Mo2Se (P-3m1)

This crystal was derived from Bi2Se (P-3m1; itself a constructed crystal) by replacing Bi by Mo.

How was it computed?
VASP relaxed the cell in r2SCAN+rVV10, with PBE PAW potentials (Se, Mo_sv), a 450 eV cutoff, Gaussian smearing of 0.1 eV. That geometry also served for the hybrid HSE06 (VASP).

Computing times, on virtual CPUs of a shared Intel Xeon server
Method | k-points | One run
r2SCAN+rVV10 (VASP) | 9×9×2 | 4.3 min on 8 CPUs
r2SCAN (VASP) | 9×9×2 | 11 min on 1 CPU
OFR2 (VASP) | 9×9×2 | 2.8 min on 1 CPU
HSE06 (VASP) | 10×10×2 | 32 min on 16 CPUs
One run is the wall time to compute the 9-atom cell from scratch, at fixed geometry with those k-points, plus any analysis of its bands, orbitals and charges, which differs between methods. HSE06 (VASP) takes its exact exchange from every second k-point along each axis.

The cell's proportions changed by 48% as it relaxed. A machine-learned potential finds that this structure, once disturbed, distorts and gains at least 76 meV per atom. HSE06 tends to make a metal's bands too wide and its moments too large, so a GGA is often nearer to measurement. The density of states is a broadened average over interpolated bands, and can be 20% or more from the value at the Fermi level itself.

What does the calculation predict?
Method | Formation energy (eV/atom) | Volume per atom (Å³) | Density of states at E_F (states/eV per atom)
r2SCAN+rVV10 | 0.230 | 16.47 | 0.78
HSE06 | n/a | n/a | 0.58

It has no band gap in r2SCAN+rVV10, and the states at the Fermi level are mainly Mo d. It has none in HSE06 either. The tight-binding model GFN1-xTB disagrees on the volume per atom, giving 25.86 Å³.

What is known of its stability?
In r2SCAN+rVV10 it is unstable against its elements.

Where are the atoms?
The crystal is trigonal (P-3m1). Its primitive cell in fractional coordinates:
a, b, c = 3.094, 3.094, 17.875 Å; α, β, γ = 90°, 90°, 120°
Se 0 0 0
Se 0.3333 0.6667 0.7877
Se 0.6667 0.3333 0.2123
Mo 0 0 0.3392
Mo 0 0 0.6608
Mo 0.3333 0.6667 0.1116
Mo 0.6667 0.3333 0.8884
Mo 0.3333 0.6667 0.4419
Mo 0.6667 0.3333 0.5581